Relaxed point defects in Al2PbO4 (Ama2)

Each is one defect in a periodic cell, named by the atoms that it adds and removes. Nearby atoms may have rearranged, and its site needn't be the most stable one. Unless it was free, the lattice is the bulk crystal's, which may come from another functional.

N in place of one O atom (Al16NO31Pb8, charge -1), loosely relaxed in r2SCAN:
56
Lattice="8.4672 0 -5.0843 -8.4672 0 -5.0843 0 9.2521 -5.0843" pbc="T T T"
N 0.002 9.25 -13.607
Al 0.451 7.651 -12.877
O -4.681 7.47 -11.097
O 0.476 7.482 -11.117
O 3.752 7.455 -11.12
O 0.005 4.637 -10.894
O -2.109 6.331 -10.911
Al 0.458 3.061 -10.306
Al -3.772 6.22 -10.311
Al -0.452 6.223 -10.324
Al 4.692 6.217 -10.306
Pb 2.168 8.967 -10.172
Pb -6.596 9.099 -10.019
O 3.774 2.844 -8.559
O -4.729 2.862 -8.558
O 0.444 2.934 -8.554
O 8.025 6.313 -8.556
O -3.735 6.388 -8.56
O -0.455 6.388 -8.575
O 4.698 6.406 -8.56
O -2.123 1.781 -8.359
O -6.343 7.457 -8.366
O 2.123 7.519 -8.379
O -4.233 9.247 -8.305
Al -3.773 1.597 -7.79
Al -0.448 1.596 -7.791
Al -4.695 7.649 -7.79
Al 0.469 7.661 -7.781
Al 4.7 1.575 -7.733
Al 3.768 7.672 -7.734
Pb -6.359 4.372 -7.615
Pb 2.135 4.364 -7.606
Pb -2.108 4.882 -7.617
Pb 6.334 4.89 -7.608
O -3.75 1.793 -6.036
O -0.475 1.771 -6.031
O 4.687 1.785 -6.012
O 8.031 1.784 -6.036
O 0.437 7.468 -6.037
O -6.35 2.93 -5.806
O 2.112 2.916 -5.827
O -4.234 4.625 -5.771
O 0.005 4.615 -5.812
O 4.23 4.627 -5.772
O -2.114 6.318 -5.806
Al -4.689 3.032 -5.221
Al 0.455 3.028 -5.239
Al 3.774 3.031 -5.225
Al -0.455 6.189 -5.224
Pb -2.167 0.283 -5.095
Pb 6.601 0.151 -4.936
O 0.455 2.864 -3.49
O -2.121 1.717 -3.292
O 0.006 0 -3.236
O 4.224 0.002 -3.222
Al -0.466 1.588 -2.696

N in place of one O atom (Al16NO31Pb8, charge +1, atomic moments summing to 1.4 μB), loosely relaxed in r2SCAN:
56
Lattice="8.4672 0 -5.0843 -8.4672 0 -5.0843 0 9.2521 -5.0843" pbc="T T T"
Al 0.548 7.454 -12.817
O 0.514 7.432 -11.082
O -4.658 7.499 -11.119
O 3.796 7.514 -11.097
O 0.004 4.616 -10.9
O -2.099 6.334 -10.913
Al 0.462 3.031 -10.339
Al -3.749 6.211 -10.31
Al -0.455 6.185 -10.289
Al 4.693 6.206 -10.316
Pb -6.196 8.959 -10.226
Pb 2.12 9.003 -10.118
O -4.717 2.836 -8.569
O 0.463 2.912 -8.583
O 3.765 2.888 -8.571
O 7.999 6.346 -8.58
O -3.733 6.419 -8.567
O 4.703 6.363 -8.567
O -0.451 6.387 -8.546
O -2.146 1.7 -8.386
O -6.312 7.515 -8.39
O 4.262 9.235 -8.372
O 2.127 7.551 -8.349
N 0.02 0.001 -8.107
Al -3.804 1.574 -7.764
Al 4.666 1.6 -7.799
Al 3.797 7.649 -7.795
Al -4.66 7.669 -7.759
Al 0.464 7.67 -7.757
Al -0.538 1.79 -7.736
Pb -6.339 4.334 -7.613
Pb 2.13 4.41 -7.595
Pb 6.338 4.847 -7.598
Pb -2.123 4.92 -7.612
O -3.789 1.739 -6.017
O 7.983 1.749 -6.006
O -0.512 1.823 -6.001
O 4.663 1.755 -6.04
O 0.477 7.506 -6.003
O -6.349 2.88 -5.844
O 2.104 2.911 -5.828
O -4.244 4.625 -5.814
O 0.009 4.637 -5.814
O 4.231 4.628 -5.778
O -2.119 6.35 -5.832
Al -0.46 6.218 -5.252
Pb 6.198 0.294 -5.156
Al -4.697 3.039 -5.236
Al 3.754 3.04 -5.227
Al 0.461 3.066 -5.205
Pb -2.116 0.258 -5.047
O 0.447 2.867 -3.463
O -4.285 0.015 -3.284
O 0.007 0.001 -3.265
O -2.129 1.686 -3.264
Al -0.463 1.58 -2.675

N in place of one O atom (Al16NO31Pb8, charge +3), loosely relaxed in r2SCAN:
56
Lattice="8.4672 0 -5.0843 -8.4672 0 -5.0843 0 9.2521 -5.0843" pbc="T T T"
O -0.077 9.237 -13.602
Al 0.447 7.74 -12.85
O -4.738 7.514 -11.079
O 0.384 7.603 -11.066
O 3.764 7.649 -11.032
O 0.01 4.696 -10.93
O -2.276 6.134 -10.807
Al 0.488 3.109 -10.343
Al -3.983 6.142 -10.274
Al -0.555 6.234 -10.312
Al 4.718 6.299 -10.274
Pb -6.473 9.093 -10.146
Pb 2.089 8.934 -9.967
O 0.381 2.869 -8.595
O 3.923 2.981 -8.571
O -0.549 6.412 -8.568
O -2.259 1.539 -8.503
O -3.919 6.377 -8.505
O 8.074 6.385 -8.533
O 4.72 6.457 -8.523
O -4.558 3.059 -8.404
O 2.121 7.281 -8.435
O 0.307 9.191 -8.402
O -6.334 7.759 -8.257
Al -0.593 1.556 -7.939
Al -3.851 1.582 -7.762
Al 4.853 1.712 -7.774
Pb 2.314 4.566 -7.763
Al 0.478 7.554 -7.762
Pb -2.176 4.915 -7.661
Al 3.738 7.675 -7.725
Al -4.66 7.811 -7.749
Pb 6.462 4.93 -7.636
Pb -6.096 4.665 -7.444
O -0.717 1.724 -6.2
O 8.155 1.786 -6.15
O -3.77 1.758 -6.012
O 4.645 1.889 -6.036
O 0.479 7.481 -6.023
O -6.311 3 -5.792
O 0.172 4.611 -5.759
O -4.33 4.745 -5.791
O -2.084 6.297 -5.773
O 3.656 4.614 -5.695
Al 0.241 2.939 -5.52
Pb 6.419 0.271 -5.241
Al -4.652 3.077 -5.239
Al -0.403 6.19 -5.207
Pb -2.318 0.174 -5.09
N 1.878 2.079 -4.982
Al 3.716 2.979 -5.043
O 0.975 2.462 -3.887
O -1.915 1.763 -3.33
O -4.001 0.078 -3.215
O 3.809 0.09 -3.237
Al -0.276 1.478 -2.777

N in place of one O atom (Al16NO31Pb8, atomic moments summing to 0.7 μB), loosely relaxed in r2SCAN:
56
Lattice="8.4672 0 -5.0843 -8.4672 0 -5.0843 0 9.2521 -5.0843" pbc="T T T"
O 0.051 9.246 -13.414
Al 0.474 7.648 -12.851
O -4.69 7.482 -11.106
O 0.498 7.477 -11.101
O 3.737 7.479 -11.1
O -0.021 4.616 -10.892
O -2.092 6.385 -10.919
Al 0.451 3.026 -10.346
Al -3.739 6.238 -10.303
Al -0.443 6.211 -10.314
Al 4.677 6.211 -10.315
Pb -6.352 8.967 -10.145
Pb 2.116 8.978 -10.139
O 0.467 2.841 -8.598
O 3.766 2.841 -8.598
O -4.653 2.857 -8.554
O -3.742 6.41 -8.556
O -0.455 6.377 -8.567
O 4.688 6.376 -8.568
O 7.976 6.411 -8.557
O -2.101 1.686 -8.384
O -6.35 7.482 -8.387
O 2.117 7.563 -8.363
O -4.284 9.246 -8.331
O -0.014 9.235 -8.347
O 4.248 9.235 -8.346
Al -3.752 1.566 -7.776
Al -0.448 1.573 -7.788
Al 4.681 1.573 -7.788
Al -4.706 7.649 -7.766
Al 0.456 7.651 -7.77
Al 3.778 7.65 -7.77
Pb -6.351 4.335 -7.659
Pb 2.116 4.321 -7.721
Pb -2.12 4.895 -7.595
Pb 6.354 4.894 -7.594
O -3.763 1.745 -6.032
O -0.479 1.745 -6.037
O 4.712 1.745 -6.038
O 7.994 1.745 -6.032
O 0.457 7.481 -6.022
O -6.351 2.91 -5.851
N 2.117 2.989 -5.861
O -4.216 4.617 -5.809
O -0.097 4.626 -5.753
O 4.331 4.627 -5.755
O -2.141 6.383 -5.835
Al -4.687 3.027 -5.261
Al 0.375 3.043 -5.217
Al 3.859 3.044 -5.218
Al -0.494 6.238 -5.219
Pb -2.119 0.236 -5.082
Pb 6.351 0.233 -5.084
O 0.42 2.856 -3.468
O -2.133 1.688 -3.301
Al -0.483 1.565 -2.692

N in place of one O atom (Al16NO31Pb8, charge +2, atomic moments summing to 0.7 μB), loosely relaxed in r2SCAN:
56
Lattice="8.4672 0 -5.0843 -8.4672 0 -5.0843 0 9.2521 -5.0843" pbc="T T T"
Al 0.463 7.719 -12.86
O -4.732 7.469 -11.137
O 0.438 7.62 -11.065
O 3.793 7.621 -11.062
O 0.043 4.698 -10.905
O -2.22 6.166 -10.873
Al 0.456 3.085 -10.318
Al -3.923 6.123 -10.33
Al -0.523 6.252 -10.318
Al 4.753 6.251 -10.319
Pb -6.355 9.081 -10.124
Pb 2.112 8.981 -9.946
O -4.676 2.914 -8.555
O 0.363 2.919 -8.564
O 3.866 2.921 -8.564
O -3.841 6.385 -8.568
O 8.071 6.383 -8.567
O -0.549 6.471 -8.578
O 4.777 6.468 -8.578
O 2.115 7.307 -8.485
O 0.015 0.044 -8.376
O -2.224 1.522 -8.384
O -6.352 7.583 -8.334
Al -3.877 1.564 -7.785
Al -0.549 1.609 -7.811
Al 4.78 1.611 -7.81
Al 0.479 7.634 -7.783
Al 3.751 7.633 -7.783
Al -4.7 7.72 -7.774
Pb 2.115 4.536 -7.699
Pb -2.234 4.889 -7.692
Pb 6.46 4.887 -7.688
Pb -6.352 4.468 -7.58
O -0.648 1.834 -6.073
O 4.881 1.839 -6.072
O 0.494 7.468 -6.052
O -3.827 1.754 -6.036
O 8.057 1.754 -6.036
O -6.352 2.953 -5.794
O 0.436 4.576 -5.773
O 3.791 4.579 -5.774
O -4.28 4.698 -5.822
O -2.017 6.165 -5.789
N 2.116 1.954 -5.463
Pb -2.247 0.259 -5.164
Pb 6.475 0.257 -5.168
Al 0.413 2.909 -5.212
Al 3.819 2.913 -5.213
Al -4.692 3.085 -5.234
Al -0.314 6.121 -5.245
O 0.437 2.916 -3.47
O -4.252 0.046 -3.289
O 0.393 0.055 -3.292
O 3.837 0.054 -3.293
O -2.013 1.524 -3.299
Al -0.359 1.565 -2.7
